Relaxed structures from a DFT study of the reaction SiH4(g) → SiH3* + H* (dissociative adsorption; SiH3 goes to the In adatom and H to the In rest atom) at an adatom and the nearest rest atom (bare In and bare In) on clean InN(0001)-2×2 with In adatoms

They can include metastable forms and reference structures, such as a clean host or a free molecule. Learned potentials proposed many of the starting structures, and made any amorphous part.

A slab (B3F9H13In51N48Si), relaxed in r2SCAN+rVV10 with the first 45 atoms held:
125
Lattice="12.2549 0 0 -6.1275 10.6131 0 0 0 30" pbc="T T F"
F 3.507 1.156 6
F 9.5 2.459 6
F -0.753 3.46 6
F -2.62 4.693 6
F 3.373 5.997 6
F 5.375 6.998 6
F 3.507 8.231 6
F -2.754 9.535 6
F -0.753 10.536 6
B 4.085 0 6.457
B -2.042 3.538 6.457
B 4.085 7.075 6.457
H 10.213 0 6.987
H 1.021 1.769 6.987
H 7.149 1.769 6.987
H 4.085 3.538 6.987
H 1.021 5.307 6.987
H 7.149 5.307 6.987
H -2.043 7.075 6.987
H -5.106 8.844 6.987
H 1.021 8.844 6.987
N 4.085 0 7.997
N 10.213 0 7.997
N 1.021 1.769 7.997
N 7.149 1.769 7.997
N -2.042 3.538 7.997
N 4.085 3.538 7.997
N 1.021 5.307 7.997
N 7.149 5.307 7.997
N -2.043 7.075 7.997
N 4.085 7.075 7.997
N -5.106 8.844 7.997
N 1.021 8.844 7.997
In 2.042 0 8.685
In 8.17 0 8.685
In -1.021 1.769 8.685
In 5.106 1.769 8.685
In 2.042 3.538 8.685
In 8.17 3.538 8.685
In -1.021 5.307 8.685
In 5.106 5.307 8.685
In -4.085 7.075 8.685
In 2.042 7.075 8.685
In -1.021 8.844 8.685
In 5.106 8.844 8.685
N 2.03 0.006 10.845
N -1.009 1.762 10.845
N 5.111 1.778 10.84
N 2.04 3.533 10.834
N 8.158 3.545 10.846
N -1.016 5.315 10.84
N 5.119 5.299 10.846
N 2.029 7.082 10.846
N 8.167 7.07 10.836
N -1.009 8.837 10.846
N 5.111 8.853 10.84
N 2.039 10.607 10.835
In 4.085 0.001 11.519
In 10.214 0.001 11.546
In 7.149 1.77 11.545
In -2.042 3.538 11.519
In 4.085 3.538 11.546
In 1.021 5.307 11.546
In -2.041 7.076 11.546
In 4.085 7.076 11.518
In -5.106 8.846 11.546
In 1.022 1.769 11.582
In 7.149 5.307 11.585
In 1.021 8.844 11.585
N 4.084 0.002 13.677
N 10.212 0.001 13.694
N 7.15 1.767 13.694
N -2.04 3.538 13.676
N 4.082 3.536 13.695
N 1.021 5.303 13.695
N -2.044 7.075 13.695
N 4.085 7.076 13.676
N -5.106 8.844 13.695
N 1.024 1.772 13.755
N 7.15 5.31 13.764
N 1.022 8.847 13.763
In 8.188 0.03 14.415
In 5.105 1.766 14.406
In 11.205 1.773 14.405
In 8.192 3.51 14.402
In 2.058 3.564 14.421
In -1.023 5.304 14.408
In 5.072 5.308 14.403
In 2.061 7.046 14.403
In -4.068 7.107 14.416
In -1.056 8.849 14.404
In 5.104 8.84 14.403
In -4.067 10.59 14.407
N 5.107 1.768 16.507
N -1.021 5.306 16.509
N 5.105 8.841 16.506
N 8.192 0.033 16.599
N 11.201 1.772 16.581
N 8.193 3.508 16.584
N 2.062 3.571 16.598
N 5.069 5.306 16.584
N 2.061 7.044 16.585
N -4.066 7.111 16.6
N -1.059 8.848 16.586
N -4.065 10.586 16.584
In 1.022 1.771 17.001
In 7.149 5.307 16.968
In 1.021 8.845 16.969
In 4.082 0.003 17.428
In 10.225 0.003 17.413
In 7.147 1.776 17.412
In -2.04 3.535 17.426
In 4.09 3.536 17.421
In 1.018 5.31 17.419
In -2.035 7.078 17.421
In 4.083 7.071 17.422
In -5.11 8.856 17.411
H 0.954 1.818 19.17
In 5.12 1.76 19.379
In -1.034 5.306 19.381
In 5.091 8.821 19.377
Si 1.045 1.701 20.665
H 1.767 0.448 20.973
H 1.782 2.89 21.148
H -0.341 1.677 21.181

A slab (B3F9H13In51N48Si), relaxed in r2SCAN+rVV10 with the first 45 atoms held:
125
Lattice="12.2549 0 0 -6.1275 10.6131 0 0 0 30" pbc="T T F"
F 3.507 1.156 6
F 9.5 2.459 6
F -0.753 3.46 6
F -2.62 4.693 6
F 3.373 5.997 6
F 5.375 6.998 6
F 3.507 8.231 6
F -2.754 9.535 6
F -0.753 10.536 6
B 4.085 0 6.457
B -2.042 3.538 6.457
B 4.085 7.075 6.457
H 10.213 0 6.987
H 1.021 1.769 6.987
H 7.149 1.769 6.987
H 4.085 3.538 6.987
H 1.021 5.307 6.987
H 7.149 5.307 6.987
H -2.043 7.075 6.987
H -5.106 8.844 6.987
H 1.021 8.844 6.987
N 4.085 0 7.997
N 10.213 0 7.997
N 1.021 1.769 7.997
N 7.149 1.769 7.997
N -2.042 3.538 7.997
N 4.085 3.538 7.997
N 1.021 5.307 7.997
N 7.149 5.307 7.997
N -2.043 7.075 7.997
N 4.085 7.075 7.997
N -5.106 8.844 7.997
N 1.021 8.844 7.997
In 2.042 0 8.685
In 8.17 0 8.685
In -1.021 1.769 8.685
In 5.106 1.769 8.685
In 2.042 3.538 8.685
In 8.17 3.538 8.685
In -1.021 5.307 8.685
In 5.106 5.307 8.685
In -4.085 7.075 8.685
In 2.042 7.075 8.685
In -1.021 8.844 8.685
In 5.106 8.844 8.685
N 2.03 0.006 10.845
N -1.009 1.762 10.845
N 5.111 1.778 10.84
N 2.04 3.533 10.834
N 8.158 3.545 10.847
N -1.016 5.315 10.84
N 5.119 5.299 10.847
N 2.029 7.082 10.846
N 8.167 7.07 10.836
N -1.008 8.837 10.846
N 5.111 8.853 10.84
N 2.039 10.607 10.836
In 4.085 0.001 11.519
In 10.214 0.002 11.546
In 7.149 1.77 11.545
In -2.041 3.538 11.52
In 4.085 3.538 11.546
In 1.021 5.307 11.546
In -2.041 7.076 11.545
In 4.085 7.076 11.518
In -5.106 8.846 11.546
In 1.022 1.769 11.582
In 7.149 5.306 11.585
In 1.021 8.844 11.585
N 4.084 0.002 13.676
N 10.213 0.001 13.695
N 7.15 1.767 13.694
N -2.04 3.539 13.677
N 4.081 3.536 13.695
N 1.021 5.302 13.695
N -2.043 7.075 13.694
N 4.084 7.075 13.676
N -5.106 8.844 13.695
N 1.023 1.772 13.755
N 7.15 5.309 13.763
N 1.023 8.846 13.764
In 8.189 0.029 14.415
In 5.105 1.766 14.406
In 11.206 1.773 14.407
In 8.192 3.51 14.402
In 2.057 3.563 14.422
In -1.023 5.304 14.41
In 5.071 5.308 14.403
In 2.061 7.045 14.404
In -4.068 7.106 14.415
In -1.057 8.849 14.403
In 5.103 8.84 14.403
In -4.068 10.59 14.405
N 5.107 1.769 16.507
N -1.02 5.305 16.511
N 5.104 8.841 16.506
N 8.192 0.032 16.599
N 11.201 1.772 16.583
N 8.194 3.507 16.585
N 2.062 3.569 16.599
N 5.069 5.307 16.585
N 2.06 7.041 16.586
N -4.064 7.108 16.598
N -1.06 8.849 16.584
N -4.065 10.584 16.581
In 1.023 1.769 17.002
In 7.149 5.305 16.967
In 1.02 8.843 16.967
In 4.082 0.002 17.427
In 10.224 0.003 17.414
In 7.147 1.775 17.41
In -2.038 3.535 17.429
In 4.09 3.537 17.42
In 1.019 5.306 17.425
In -2.035 7.078 17.422
In 4.082 7.072 17.421
In -5.109 8.852 17.406
H 0.965 1.819 19.174
In 5.118 1.761 19.377
In -1.035 5.308 19.38
In 5.095 8.821 19.373
Si 1.051 1.725 20.671
H 1.741 0.46 20.998
H 1.816 2.903 21.135
H -0.337 1.743 21.183

A slab (B3F9H13In51N48Si), relaxed in r2SCAN+rVV10 with the first 45 atoms held:
125
Lattice="12.2549 0 0 -6.1275 10.6131 0 0 0 30" pbc="T T F"
F 3.507 1.156 6
F 9.5 2.459 6
F -0.753 3.46 6
F -2.62 4.693 6
F 3.373 5.997 6
F 5.375 6.998 6
F 3.507 8.231 6
F -2.754 9.535 6
F -0.753 10.536 6
B 4.085 0 6.457
B -2.042 3.538 6.457
B 4.085 7.075 6.457
H 10.213 0 6.987
H 1.021 1.769 6.987
H 7.149 1.769 6.987
H 4.085 3.538 6.987
H 1.021 5.307 6.987
H 7.149 5.307 6.987
H -2.043 7.075 6.987
H -5.106 8.844 6.987
H 1.021 8.844 6.987
N 4.085 0 7.997
N 10.213 0 7.997
N 1.021 1.769 7.997
N 7.149 1.769 7.997
N -2.042 3.538 7.997
N 4.085 3.538 7.997
N 1.021 5.307 7.997
N 7.149 5.307 7.997
N -2.043 7.075 7.997
N 4.085 7.075 7.997
N -5.106 8.844 7.997
N 1.021 8.844 7.997
In 2.042 0 8.685
In 8.17 0 8.685
In -1.021 1.769 8.685
In 5.106 1.769 8.685
In 2.042 3.538 8.685
In 8.17 3.538 8.685
In -1.021 5.307 8.685
In 5.106 5.307 8.685
In -4.085 7.075 8.685
In 2.042 7.075 8.685
In -1.021 8.844 8.685
In 5.106 8.844 8.685
N 2.027 0.004 10.839
N -1.012 1.759 10.841
N 5.111 1.774 10.842
N 2.039 3.532 10.832
N 8.158 3.551 10.849
N -1.018 5.314 10.839
N 5.12 5.299 10.844
N 2.036 7.086 10.849
N 8.162 7.073 10.84
N -1.008 8.835 10.847
N 5.112 8.853 10.845
N 2.043 10.608 10.837
In 7.152 1.772 11.538
In -2.039 3.534 11.521
In 4.086 3.54 11.54
In 1.021 5.309 11.537
In -2.045 7.074 11.542
In 4.092 7.074 11.525
In -2.051 10.609 11.516
In 10.217 0.002 11.555
In 1.019 1.765 11.572
In 7.144 5.31 11.592
In 1.023 8.847 11.583
In -5.106 8.852 11.559
N 10.219 0.003 13.706
N 1.018 1.766 13.733
N 7.157 1.773 13.688
N -2.032 3.528 13.679
N 4.081 3.532 13.687
N 1.022 5.308 13.682
N -2.049 7.07 13.692
N 4.1 7.063 13.688
N -5.103 8.861 13.712
N -2.061 10.603 13.671
N 7.139 5.315 13.778
N 1.025 8.852 13.767
In 2.05 0.002 14.444
In 8.194 0.037 14.411
In 5.102 1.752 14.365
In 11.225 1.77 14.437
In 8.199 3.52 14.389
In 2.044 3.551 14.394
In -1.021 5.3 14.394
In 5.062 5.288 14.436
In 2.069 7.045 14.389
In -4.072 7.115 14.416
In -1.06 8.845 14.391
In 5.105 8.839 14.417
N 5.108 1.728 16.473
N 2.058 3.577 16.534
N -1.019 5.306 16.499
N 5.103 8.829 16.52
N 2.056 0.011 16.622
N 8.178 0.06 16.603
N 11.208 1.772 16.605
N 8.197 3.535 16.574
N -4.07 7.119 16.602
N 2.081 7.061 16.57
N -1.058 8.84 16.576
N 5.051 5.236 16.65
In 1.028 8.851 16.938
In 7.141 5.324 16.975
In 1.009 1.811 17.194
In 7.124 1.829 17.334
In 1.036 5.314 17.348
In 4.085 0 17.39
In 10.217 0.003 17.425
In 4.056 3.411 17.363
In -2.038 3.539 17.435
In -2.034 7.068 17.411
In -5.11 8.869 17.412
In 4.089 7.054 17.457
H 1.498 2.216 18.992
In -0.959 5.289 19.37
In 5.104 8.853 19.392
In 5.514 1.201 19.562
Si 2.96 2.392 19.832
H 2.545 3.649 20.522
H 2.539 1.228 20.657
H 4.531 2.311 20.727
